Relaxed structures from a DFT study of the etch step (*O)3Si(OH) + HF(g) + HF(g) → (*O)3SiF + HF(g) + H2O(g) (HF replacing OH, with a second HF as the proton's relay) on α-quartz SiO2(10-10) with 7.6 vicinal silanols per nm²

They can include metastable forms, forms that only their symmetry keeps from distorting, and reference structures, such as a clean host or a free molecule. Many lattices were held, and may come from another functional. Learned potentials proposed many of the starting structures, and made any amorphous part.

A slab (2 F, 22 H, 70 O and 30 Si atoms), relaxed in r2SCAN+rVV10 with the first 50 atoms held:
124
Lattice="11.1211 0 0 0.9374 11.7659 0 0 0 25" pbc="T T F"
O 2.27 1.44 6
O 9.13 3.794 6
O 4.869 6.147 6
O 11.729 8.5 6
O 7.468 10.853 6
H 9.507 0.821 6.15
H 1.326 1.627 6.058
H 5.245 3.174 6.15
H 8.186 3.98 6.058
H 0.985 5.527 6.15
H 3.925 6.333 6.058
H 7.845 7.88 6.15
H 10.785 8.686 6.058
H 3.584 10.234 6.15
H 6.524 11.04 6.058
O 10.154 1.363 6.607
O 5.893 3.716 6.607
O 1.633 6.069 6.607
O 8.493 8.422 6.607
O 4.232 10.776 6.607
Si 2.844 0.477 7.166
Si 9.704 2.83 7.166
Si 5.443 5.183 7.166
Si 1.182 7.536 7.166
Si 8.042 9.889 7.166
O 4.239 1.069 7.729
O 11.099 3.422 7.729
O 6.838 5.776 7.729
O 2.577 8.129 7.729
O 9.437 10.482 7.729
O 1.736 0.404 8.335
O 8.596 2.757 8.335
O 4.335 5.111 8.335
O 11.195 7.464 8.335
O 6.935 9.817 8.335
O 6.589 1.14 8.897
O 2.328 3.493 8.897
O 9.188 5.846 8.897
O 4.928 8.199 8.897
O 11.788 10.553 8.897
Si 5.005 1.33 9.123
Si 0.744 3.684 9.123
Si 7.604 6.037 9.123
Si 3.343 8.39 9.123
Si 10.203 10.743 9.123
Si 8.002 1.723 9.425
Si 3.741 4.076 9.425
Si 10.601 6.429 9.425
Si 6.34 8.782 9.425
Si 2.079 11.135 9.425
O 9.008 0.483 9.652
O 4.741 2.833 9.655
O 0.483 5.189 9.653
O 7.346 7.544 9.653
O 3.086 9.897 9.652
O 4.478 0.283 10.234
O 11.327 2.63 10.215
O 7.02 4.98 10.192
O 2.781 7.341 10.219
O 9.646 9.697 10.223
O 0.962 0.154 10.822
O 7.79 2.504 10.816
O 3.531 4.859 10.818
O 10.379 7.208 10.819
O 6.149 9.566 10.825
Si 0.656 1.636 11.396
Si 7.441 3.98 11.381
Si 3.211 6.333 11.408
Si 10.088 8.687 11.403
Si 5.928 11.059 11.396
O 7.314 11.608 12.03
O 2.002 2.186 12.115
O 8.761 4.561 12.099
O 4.554 6.912 12.097
O 11.466 9.238 12.053
O 10.532 1.546 12.415
O 6.183 3.854 12.385
O 1.992 6.217 12.456
O 8.917 8.62 12.502
O 4.775 11.008 12.531
O 6.936 7.004 13.145
O 2.733 9.381 13.101
O 11.141 4.596 13.203
Si 7.071 0.2 13.447
O 4.31 2.299 13.433
Si 1.156 9.618 13.378
O 9.597 11.72 13.377
Si 2.72 2.539 13.521
Si 9.574 4.867 13.458
Si 5.371 7.221 13.453
Si 4.145 9.983 13.596
Si 10.113 0.608 13.664
Si 5.776 2.96 13.673
Si 1.428 5.282 13.661
Si 8.347 7.636 13.668
O 6.818 1.738 13.841
O 0.997 11.169 13.801
O 2.458 4.066 13.937
O 9.369 6.406 13.889
O 5.132 8.762 13.922
O 4.871 6.24 14.648
O 11.725 8.707 14.616
O 7.41 10.998 14.626
O 2.165 1.523 14.693
O 9.075 3.865 14.655
H 2.698 0.005 14.908
H 0.929 7.021 14.922
O 10.276 1.46 15.03
H 1.236 1.617 14.975
H 9.842 2.343 15.032
O 5.958 3.835 15.014
H 8.161 3.947 14.975
H 5.544 4.73 15.002
O 1.288 6.118 15.02
H 7.901 9.339 15.022
O 3.959 10.826 15.005
O 8.191 8.41 15.063
H 6.616 11.282 15.089
H 4.437 6.649 15.427
H 0.849 9.048 15.489
H 3.166 10.131 15.959
F 2.576 9.544 16.529
H 3.344 8.192 16.75
F 3.88 7.408 16.806

A slab (2 F, 22 H, 70 O and 30 Si atoms), relaxed in r2SCAN+rVV10 with the first 50 atoms held:
124
Lattice="11.1211 0 0 0.9374 11.7659 0 0 0 25" pbc="T T F"
O 2.27 1.44 6
O 9.13 3.794 6
O 4.869 6.147 6
O 11.729 8.5 6
O 7.468 10.853 6
H 9.507 0.821 6.15
H 1.326 1.627 6.058
H 5.245 3.174 6.15
H 8.186 3.98 6.058
H 0.985 5.527 6.15
H 3.925 6.333 6.058
H 7.845 7.88 6.15
H 10.785 8.686 6.058
H 3.584 10.234 6.15
H 6.524 11.04 6.058
O 10.154 1.363 6.607
O 5.893 3.716 6.607
O 1.633 6.069 6.607
O 8.493 8.422 6.607
O 4.232 10.776 6.607
Si 2.844 0.477 7.166
Si 9.704 2.83 7.166
Si 5.443 5.183 7.166
Si 1.182 7.536 7.166
Si 8.042 9.889 7.166
O 4.239 1.069 7.729
O 11.099 3.422 7.729
O 6.838 5.776 7.729
O 2.577 8.129 7.729
O 9.437 10.482 7.729
O 1.736 0.404 8.335
O 8.596 2.757 8.335
O 4.335 5.111 8.335
O 11.195 7.464 8.335
O 6.935 9.817 8.335
O 6.589 1.14 8.897
O 2.328 3.493 8.897
O 9.188 5.846 8.897
O 4.928 8.199 8.897
O 11.788 10.553 8.897
Si 5.005 1.33 9.123
Si 0.744 3.684 9.123
Si 7.604 6.037 9.123
Si 3.343 8.39 9.123
Si 10.203 10.743 9.123
Si 8.002 1.723 9.425
Si 3.741 4.076 9.425
Si 10.601 6.429 9.425
Si 6.34 8.782 9.425
Si 2.079 11.135 9.425
O 4.749 2.84 9.644
O 3.083 9.896 9.649
O 9.008 0.482 9.655
O 0.482 5.188 9.658
O 7.343 7.541 9.657
O 11.307 2.627 10.2
O 7.053 4.977 10.208
O 2.782 7.33 10.205
O 9.631 9.688 10.205
O 4.494 0.31 10.281
O 0.964 0.16 10.82
O 7.811 2.501 10.823
O 3.511 4.84 10.824
O 10.387 7.206 10.821
O 6.127 9.584 10.809
Si 0.683 1.65 11.373
Si 7.517 3.988 11.388
Si 3.259 6.338 11.381
Si 10.12 8.699 11.379
Si 5.871 11.047 11.462
O 2.048 2.24 12.023
O 4.662 6.864 11.978
O 11.514 9.276 11.96
O 8.876 4.545 12.064
O 7.291 11.56 12.096
O 10.608 1.582 12.448
O 6.301 3.887 12.442
O 2.08 6.288 12.482
O 8.988 8.637 12.519
O 4.744 10.995 12.617
O 7.084 6.862 13.034
O 2.782 9.42 12.964
O 11.254 4.607 13.204
O 8.691 0.001 13.338
O 4.375 2.302 13.325
Si 5.535 7.223 13.284
Si 1.222 9.62 13.287
Si 2.798 2.587 13.405
Si 9.679 4.864 13.426
Si 7.092 0.196 13.463
Si 8.423 7.591 13.623
O 5.452 8.813 13.556
Si 10.155 0.606 13.652
Si 5.82 2.961 13.676
Si 1.53 5.315 13.657
Si 4.185 9.827 13.689
O 1.016 11.148 13.785
O 6.848 1.733 13.897
O 2.58 4.103 13.876
O 9.485 6.401 13.875
O 11.794 8.674 14.515
O 2.22 1.581 14.589
O 9.177 3.862 14.627
O 4.999 6.353 14.568
H 2.782 0.254 14.697
O 7.444 11.007 14.668
H 1.281 1.639 14.853
H 1.101 7.041 14.941
H 7.84 9.27 14.934
O 4.023 11.053 14.944
O 10.33 1.432 15.04
H 9.918 2.324 15.034
O 5.887 3.822 15.039
H 8.274 3.969 14.962
H 5.522 4.733 14.993
O 1.423 6.122 15.04
O 8.158 8.351 15.014
H 4.316 6.802 15.085
F 3.682 8.743 15.13
H 11.699 9.136 15.357
H 7.394 11.43 15.531
H 3.488 10.785 15.726
H 2.785 9.228 16.125
F 2.302 9.902 16.648

A slab (2 F, 22 H, 70 O and 30 Si atoms), relaxed in r2SCAN+rVV10 with the first 50 atoms held:
124
Lattice="11.1211 0 0 0.9374 11.7659 0 0 0 25" pbc="T T F"
O 2.27 1.44 6
O 9.13 3.794 6
O 4.869 6.147 6
O 11.729 8.5 6
O 7.468 10.853 6
H 9.507 0.821 6.15
H 1.326 1.627 6.058
H 5.245 3.174 6.15
H 8.186 3.98 6.058
H 0.985 5.527 6.15
H 3.925 6.333 6.058
H 7.845 7.88 6.15
H 10.785 8.686 6.058
H 3.584 10.234 6.15
H 6.524 11.04 6.058
O 10.154 1.363 6.607
O 5.893 3.716 6.607
O 1.633 6.069 6.607
O 8.493 8.422 6.607
O 4.232 10.776 6.607
Si 2.844 0.477 7.166
Si 9.704 2.83 7.166
Si 5.443 5.183 7.166
Si 1.182 7.536 7.166
Si 8.042 9.889 7.166
O 4.239 1.069 7.729
O 11.099 3.422 7.729
O 6.838 5.776 7.729
O 2.577 8.129 7.729
O 9.437 10.482 7.729
O 1.736 0.404 8.335
O 8.596 2.757 8.335
O 4.335 5.111 8.335
O 11.195 7.464 8.335
O 6.935 9.817 8.335
O 6.589 1.14 8.897
O 2.328 3.493 8.897
O 9.188 5.846 8.897
O 4.928 8.199 8.897
O 11.788 10.553 8.897
Si 5.005 1.33 9.123
Si 0.744 3.684 9.123
Si 7.604 6.037 9.123
Si 3.343 8.39 9.123
Si 10.203 10.743 9.123
Si 8.002 1.723 9.425
Si 3.741 4.076 9.425
Si 10.601 6.429 9.425
Si 6.34 8.782 9.425
Si 2.079 11.135 9.425
O 4.749 2.84 9.644
O 3.081 9.895 9.649
O 9.008 0.482 9.657
O 0.483 5.188 9.657
O 7.342 7.54 9.659
O 11.298 2.631 10.202
O 7.061 4.983 10.216
O 2.8 7.334 10.218
O 9.606 9.681 10.181
O 4.472 0.304 10.266
O 0.956 0.158 10.818
O 7.817 2.504 10.822
O 3.53 4.845 10.824
O 10.405 7.213 10.819
O 6.127 9.581 10.811
Si 0.647 1.64 11.376
Si 7.523 3.988 11.393
Si 3.266 6.336 11.394
Si 10.083 8.7 11.363
Si 5.837 11.043 11.456
O 2.002 2.234 12.045
O 4.653 6.864 12.04
O 11.431 9.334 11.987
O 8.879 4.551 12.078
O 7.236 11.594 12.101
O 10.555 1.547 12.431
O 6.3 3.894 12.44
O 8.897 8.599 12.446
O 2.067 6.266 12.472
O 4.689 10.957 12.589
O 2.719 9.436 12.988
O 7.036 6.871 13.245
O 4.365 2.287 13.289
O 11.253 4.612 13.277
Si 1.16 9.619 13.322
Si 2.789 2.57 13.404
Si 9.672 4.878 13.446
Si 5.47 7.225 13.385
O 9.588 11.729 13.371
Si 7.058 0.191 13.475
Si 8.428 7.613 13.644
O 5.399 8.818 13.635
Si 10.11 0.601 13.667
Si 5.803 2.958 13.661
Si 1.55 5.311 13.676
Si 4.126 9.834 13.723
O 0.965 11.143 13.831
O 6.832 1.737 13.881
O 2.589 4.087 13.878
O 9.507 6.43 13.852
O 11.789 8.623 14.529
O 2.242 1.557 14.598
O 4.889 6.346 14.638
H 2.892 0.285 14.733
O 9.141 3.902 14.652
O 7.484 10.994 14.702
H 1.305 1.589 14.869
H 10.888 8.735 14.866
O 10.295 1.458 15.029
H 9.878 2.346 15.032
O 5.841 3.813 15.027
H 8.227 3.993 14.96
H 5.452 4.713 15
H 4.05 6.631 15.027
H 1.245 7.062 14.989
O 8.427 8.452 15.021
H 8.06 9.359 14.985
O 4.236 11.111 14.954
H 6.558 11.082 14.954
O 1.556 6.135 15.057
F 3.555 8.865 15.145
H 3.917 10.867 15.868
H 3.264 9.416 16.52
F 3.295 10.15 17.146

A slab (2 F, 22 H, 70 O and 30 Si atoms), relaxed in r2SCAN+rVV10 with the first 50 atoms held:
124
Lattice="11.1211 0 0 0.9374 11.7659 0 0 0 25" pbc="T T F"
O 2.27 1.44 6
O 9.13 3.794 6
O 4.869 6.147 6
O 11.729 8.5 6
O 7.468 10.853 6
H 9.507 0.821 6.15
H 1.326 1.627 6.058
H 5.245 3.174 6.15
H 8.186 3.98 6.058
H 0.985 5.527 6.15
H 3.925 6.333 6.058
H 7.845 7.88 6.15
H 10.785 8.686 6.058
H 3.584 10.234 6.15
H 6.524 11.04 6.058
O 10.154 1.363 6.607
O 5.893 3.716 6.607
O 1.633 6.069 6.607
O 8.493 8.422 6.607
O 4.232 10.776 6.607
Si 2.844 0.477 7.166
Si 9.704 2.83 7.166
Si 5.443 5.183 7.166
Si 1.182 7.536 7.166
Si 8.042 9.889 7.166
O 4.239 1.069 7.729
O 11.099 3.422 7.729
O 6.838 5.776 7.729
O 2.577 8.129 7.729
O 9.437 10.482 7.729
O 1.736 0.404 8.335
O 8.596 2.757 8.335
O 4.335 5.111 8.335
O 11.195 7.464 8.335
O 6.935 9.817 8.335
O 6.589 1.14 8.897
O 2.328 3.493 8.897
O 9.188 5.846 8.897
O 4.928 8.199 8.897
O 11.788 10.553 8.897
Si 5.005 1.33 9.123
Si 0.744 3.684 9.123
Si 7.604 6.037 9.123
Si 3.343 8.39 9.123
Si 10.203 10.743 9.123
Si 8.002 1.723 9.425
Si 3.741 4.076 9.425
Si 10.601 6.429 9.425
Si 6.34 8.782 9.425
Si 2.079 11.135 9.425
O 4.746 2.836 9.65
O 9.008 0.483 9.652
O 0.484 5.19 9.651
O 7.343 7.543 9.655
O 3.083 9.895 9.655
O 4.449 0.287 10.233
O 0.22 2.637 10.233
O 7.06 4.99 10.219
O 2.795 7.342 10.219
O 9.605 9.686 10.187
O 0.953 0.15 10.822
O 7.818 2.514 10.817
O 3.537 4.855 10.818
O 10.387 7.212 10.815
O 6.111 9.565 10.821
Si 0.652 1.627 11.414
Si 7.507 3.991 11.402
Si 3.197 6.323 11.4
Si 10.011 8.68 11.376
Si 5.852 11.05 11.41
O 1.997 2.156 12.146
O 8.845 4.563 12.118
O 11.325 9.287 12.092
O 7.217 11.607 12.063
O 4.52 6.872 12.159
O 10.53 1.537 12.434
O 6.264 3.901 12.422
O 1.922 6.215 12.382
O 8.757 8.542 12.379
O 4.654 10.954 12.513
O 2.605 9.303 13.142
O 9.554 11.669 13.28
O 4.37 2.313 13.357
O 11.163 4.654 13.425
O 6.872 6.977 13.408
Si 1.038 9.601 13.426
Si 7.035 0.186 13.457
Si 2.781 2.546 13.506
Si 9.572 4.905 13.524
Si 5.285 7.191 13.543
Si 4.028 9.924 13.572
Si 10.038 0.592 13.656
Si 5.825 2.96 13.668
Si 1.505 5.31 13.662
Si 8.321 7.669 13.677
O 6.881 1.752 13.813
O 2.566 4.111 13.829
O 0.914 11.149 13.849
O 9.371 6.462 13.898
O 5.052 8.748 13.923
O 7.358 11.041 14.65
O 9.007 3.938 14.711
O 11.678 8.636 14.656
O 2.329 1.623 14.765
O 4.747 6.238 14.753
O 10.085 1.431 15.03
H 1.404 1.578 15.042
H 9.678 2.322 15.025
O 5.968 3.819 15.031
H 8.075 4.004 14.982
O 1.695 6.197 15.004
H 3.804 6.267 14.996
H 1.266 7.078 15.006
O 8.439 8.59 14.993
H 10.763 8.715 14.972
H 8.006 9.474 14.98
F 3.779 10.684 14.953
H 5.512 4.685 15.059
H 6.733 11.53 15.27
H 3.979 0.943 15.742
O 4.813 0.677 16.164
H 4.065 10.326 16.637
H 4.536 0.164 16.938
F 4.385 10.384 17.511

A slab (2 F, 22 H, 70 O and 30 Si atoms), relaxed in r2SCAN+rVV10 with the first 50 atoms held:
124
Lattice="11.1211 0 0 0.9374 11.7659 0 0 0 25" pbc="T T F"
O 2.27 1.44 6
O 9.13 3.794 6
O 4.869 6.147 6
O 11.729 8.5 6
O 7.468 10.853 6
H 9.507 0.821 6.15
H 1.326 1.627 6.058
H 5.245 3.174 6.15
H 8.186 3.98 6.058
H 0.985 5.527 6.15
H 3.925 6.333 6.058
H 7.845 7.88 6.15
H 10.785 8.686 6.058
H 3.584 10.234 6.15
H 6.524 11.04 6.058
O 10.154 1.363 6.607
O 5.893 3.716 6.607
O 1.633 6.069 6.607
O 8.493 8.422 6.607
O 4.232 10.776 6.607
Si 2.844 0.477 7.166
Si 9.704 2.83 7.166
Si 5.443 5.183 7.166
Si 1.182 7.536 7.166
Si 8.042 9.889 7.166
O 4.239 1.069 7.729
O 11.099 3.422 7.729
O 6.838 5.776 7.729
O 2.577 8.129 7.729
O 9.437 10.482 7.729
O 1.736 0.404 8.335
O 8.596 2.757 8.335
O 4.335 5.111 8.335
O 11.195 7.464 8.335
O 6.935 9.817 8.335
O 6.589 1.14 8.897
O 2.328 3.493 8.897
O 9.188 5.846 8.897
O 4.928 8.199 8.897
O 11.788 10.553 8.897
Si 5.005 1.33 9.123
Si 0.744 3.684 9.123
Si 7.604 6.037 9.123
Si 3.343 8.39 9.123
Si 10.203 10.743 9.123
Si 8.002 1.723 9.425
Si 3.741 4.076 9.425
Si 10.601 6.429 9.425
Si 6.34 8.782 9.425
Si 2.079 11.135 9.425
O 9.008 0.483 9.654
O 4.744 2.836 9.651
O 0.483 5.188 9.654
O 7.343 7.542 9.653
O 3.084 9.896 9.652
O 4.457 0.287 10.233
O 11.319 2.63 10.212
O 7.052 4.99 10.222
O 2.792 7.344 10.221
O 9.613 9.687 10.192
O 0.957 0.153 10.822
O 7.806 2.506 10.819
O 3.555 4.868 10.818
O 10.391 7.212 10.816
O 6.124 9.563 10.82
Si 0.661 1.637 11.391
Si 7.467 3.975 11.404
Si 3.199 6.332 11.408
Si 10.016 8.679 11.382
Si 5.825 11.038 11.413
O 2.018 2.21 12.073
O 8.792 4.54 12.147
O 11.323 9.283 12.112
O 7.174 11.59 12.115
O 4.501 6.912 12.181
O 10.569 1.559 12.443
O 6.206 3.852 12.404
O 1.919 6.195 12.382
O 8.753 8.537 12.374
O 4.592 10.931 12.458
O 2.589 9.316 13.22
O 9.542 11.756 13.258
O 4.308 2.293 13.422
O 11.133 4.651 13.411
O 6.842 7.03 13.434
Si 7.018 0.201 13.478
Si 2.722 2.557 13.486
Si 9.542 4.893 13.533
Si 1.017 9.599 13.462
Si 5.252 7.249 13.572
Si 4.005 9.993 13.635
Si 10.042 0.621 13.653
Si 5.768 2.959 13.687
Si 1.47 5.317 13.668
Si 8.314 7.674 13.678
O 6.814 1.748 13.879
O 2.511 4.101 13.877
O 9.34 6.449 13.895
O 11.999 11.153 13.869
O 5.018 8.795 13.982
O 2.101 1.591 14.66
O 8.995 3.934 14.738
O 11.619 8.641 14.681
O 7.407 11.003 14.665
O 4.716 6.265 14.761
H 2.575 0.053 14.898
H 1.178 1.717 14.941
O 10.125 1.472 15.024
H 9.687 2.35 15.034
O 5.923 3.851 15.024
H 8.062 3.997 15.007
H 5.469 4.721 15.044
O 1.634 6.211 15.004
H 3.78 6.31 15.023
H 1.204 7.094 15.006
O 8.494 8.59 14.993
H 10.691 8.708 14.966
H 8.074 9.482 14.963
O 3.843 10.885 14.992
H 7.195 11.408 15.541
H 4.35 10.633 16.34
F 5.809 0.159 16.99
F 4.745 10.547 17.241
H 5.963 11.397 17.195

A slab (2 F, 22 H, 70 O and 30 Si atoms), relaxed in r2SCAN+rVV10 with the first 50 atoms held:
124
Lattice="11.1211 0 0 0.9374 11.7659 0 0 0 25" pbc="T T F"
O 2.27 1.44 6
O 9.13 3.794 6
O 4.869 6.147 6
O 11.729 8.5 6
O 7.468 10.853 6
H 9.507 0.821 6.15
H 1.326 1.627 6.058
H 5.245 3.174 6.15
H 8.186 3.98 6.058
H 0.985 5.527 6.15
H 3.925 6.333 6.058
H 7.845 7.88 6.15
H 10.785 8.686 6.058
H 3.584 10.234 6.15
H 6.524 11.04 6.058
O 10.154 1.363 6.607
O 5.893 3.716 6.607
O 1.633 6.069 6.607
O 8.493 8.422 6.607
O 4.232 10.776 6.607
Si 2.844 0.477 7.166
Si 9.704 2.83 7.166
Si 5.443 5.183 7.166
Si 1.182 7.536 7.166
Si 8.042 9.889 7.166
O 4.239 1.069 7.729
O 11.099 3.422 7.729
O 6.838 5.776 7.729
O 2.577 8.129 7.729
O 9.437 10.482 7.729
O 1.736 0.404 8.335
O 8.596 2.757 8.335
O 4.335 5.111 8.335
O 11.195 7.464 8.335
O 6.935 9.817 8.335
O 6.589 1.14 8.897
O 2.328 3.493 8.897
O 9.188 5.846 8.897
O 4.928 8.199 8.897
O 11.788 10.553 8.897
Si 5.005 1.33 9.123
Si 0.744 3.684 9.123
Si 7.604 6.037 9.123
Si 3.343 8.39 9.123
Si 10.203 10.743 9.123
Si 8.002 1.723 9.425
Si 3.741 4.076 9.425
Si 10.601 6.429 9.425
Si 6.34 8.782 9.425
Si 2.079 11.135 9.425
O 3.084 9.896 9.65
O 9.008 0.482 9.652
O 4.743 2.835 9.654
O 0.484 5.19 9.654
O 7.346 7.543 9.656
O 4.461 0.277 10.219
O 11.322 2.631 10.212
O 7.028 4.984 10.201
O 2.801 7.349 10.24
O 9.638 9.69 10.214
O 0.958 0.155 10.82
O 7.799 2.507 10.814
O 3.525 4.858 10.818
O 10.39 7.213 10.821
O 6.14 9.561 10.825
Si 0.652 1.637 11.394
Si 7.446 3.976 11.386
Si 3.201 6.323 11.422
Si 10.139 8.705 11.386
Si 5.897 11.058 11.395
O 11.523 9.287 11.986
O 7.278 11.614 12.019
O 1.997 2.192 12.105
O 8.769 4.559 12.107
O 4.544 6.856 12.156
O 10.532 1.552 12.415
O 6.192 3.855 12.391
O 1.973 6.212 12.461
O 9.006 8.642 12.537
O 4.706 10.992 12.491
O 11.149 4.579 13.25
O 6.957 7.05 13.159
O 2.732 9.341 13.177
O 9.585 11.703 13.326
O 4.313 2.279 13.394
Si 1.158 9.62 13.37
Si 7.047 0.167 13.452
Si 2.727 2.526 13.509
Si 9.579 4.845 13.47
Si 5.381 7.245 13.465
Si 10.086 0.601 13.645
Si 8.387 7.634 13.633
Si 4.144 9.999 13.624
Si 5.778 2.923 13.656
Si 1.444 5.273 13.682
O 6.838 1.725 13.815
O 0.967 11.16 13.799
O 2.486 4.061 13.923
O 9.38 6.395 13.893
O 5.168 8.789 13.906
O 11.721 8.665 14.578
O 7.325 11.047 14.62
O 2.17 1.521 14.684
O 9.053 3.869 14.673
O 4.915 6.301 14.716
H 7.679 10.15 14.779
H 8.12 3.91 14.94
O 10.229 1.439 15.022
H 1.241 1.607 14.965
H 9.796 2.319 15.034
O 5.935 3.806 15.002
H 5.508 4.689 14.973
H 1.061 7.032 14.982
O 8.283 8.526 14.997
H 10.904 8.927 15.018
O 3.989 10.813 15.033
H 3.682 11.758 14.985
O 1.329 6.097 15.051
H 5.08 6.718 15.577
H 7.687 8.209 15.702
H 4.693 10.374 16.194
F 6.211 7.87 16.618
H 5.773 8.738 16.782
F 5.153 9.987 16.995

A slab (2 F, 22 H, 70 O and 30 Si atoms), relaxed in r2SCAN+rVV10 with the first 50 atoms held:
124
Lattice="11.1211 0 0 0.9374 11.7659 0 0 0 25" pbc="T T F"
O 2.27 1.44 6
O 9.13 3.794 6
O 4.869 6.147 6
O 11.729 8.5 6
O 7.468 10.853 6
H 9.507 0.821 6.15
H 1.326 1.627 6.058
H 5.245 3.174 6.15
H 8.186 3.98 6.058
H 0.985 5.527 6.15
H 3.925 6.333 6.058
H 7.845 7.88 6.15
H 10.785 8.686 6.058
H 3.584 10.234 6.15
H 6.524 11.04 6.058
O 10.154 1.363 6.607
O 5.893 3.716 6.607
O 1.633 6.069 6.607
O 8.493 8.422 6.607
O 4.232 10.776 6.607
Si 2.844 0.477 7.166
Si 9.704 2.83 7.166
Si 5.443 5.183 7.166
Si 1.182 7.536 7.166
Si 8.042 9.889 7.166
O 4.239 1.069 7.729
O 11.099 3.422 7.729
O 6.838 5.776 7.729
O 2.577 8.129 7.729
O 9.437 10.482 7.729
O 1.736 0.404 8.335
O 8.596 2.757 8.335
O 4.335 5.111 8.335
O 11.195 7.464 8.335
O 6.935 9.817 8.335
O 6.589 1.14 8.897
O 2.328 3.493 8.897
O 9.188 5.846 8.897
O 4.928 8.199 8.897
O 11.788 10.553 8.897
Si 5.005 1.33 9.123
Si 0.744 3.684 9.123
Si 7.604 6.037 9.123
Si 3.343 8.39 9.123
Si 10.203 10.743 9.123
Si 8.002 1.723 9.425
Si 3.741 4.076 9.425
Si 10.601 6.429 9.425
Si 6.34 8.782 9.425
Si 2.079 11.135 9.425
O 9.006 0.482 9.655
O 4.742 2.834 9.655
O 0.484 5.189 9.652
O 7.345 7.542 9.655
O 3.085 9.897 9.65
O 4.456 0.283 10.226
O 11.313 2.631 10.211
O 7.019 4.981 10.196
O 2.803 7.35 10.238
O 9.635 9.689 10.202
O 0.951 0.153 10.82
O 7.787 2.501 10.817
O 3.542 4.867 10.819
O 10.404 7.212 10.819
O 6.144 9.566 10.822
Si 0.624 1.629 11.395
Si 7.434 3.975 11.384
Si 3.23 6.337 11.425
Si 10.081 8.691 11.385
Si 5.835 11.042 11.401
O 1.959 2.189 12.122
O 8.755 4.565 12.097
O 4.575 6.907 12.136
O 11.421 9.283 12.074
O 7.168 11.608 12.124
O 10.49 1.52 12.401
O 6.181 3.847 12.392
O 8.856 8.594 12.423
O 4.595 10.931 12.437
O 2.005 6.229 12.469
O 11.147 4.598 13.204
O 6.92 7.047 13.332
O 2.629 9.331 13.31
O 4.279 2.287 13.41
Si 9.581 4.878 13.446
O 9.52 11.724 13.372
Si 6.997 0.203 13.5
Si 2.69 2.542 13.518
Si 5.332 7.251 13.522
Si 1.044 9.602 13.468
Si 4.064 9.991 13.635
Si 10.039 0.614 13.664
Si 5.733 2.965 13.678
Si 1.431 5.294 13.67
Si 8.383 7.661 13.662
O 6.774 1.747 13.888
O 2.462 4.074 13.926
O 9.401 6.428 13.851
O 5.103 8.803 13.942
O 0.894 11.16 13.855
O 2.128 1.542 14.698
O 9.058 3.911 14.66
O 4.797 6.288 14.715
O 11.596 8.663 14.669
O 7.408 10.993 14.707
H 2.722 0.056 14.936
O 10.19 1.489 15.014
H 1.199 1.632 14.979
H 9.768 2.377 15.011
O 5.874 3.857 15.012
H 8.141 4 14.966
H 5.44 4.741 15.017
O 1.295 6.091 15.047
H 1.041 7.033 15.037
O 8.52 8.523 15.024
H 10.668 8.743 14.95
H 8.099 9.406 15.03
O 4.07 10.912 14.995
H 6.511 11.118 15.04
H 4.225 6.697 15.402
H 4.165 10.306 16.342
F 3.348 7.63 16.48
H 3.725 8.436 16.84
F 4.266 9.808 17.182
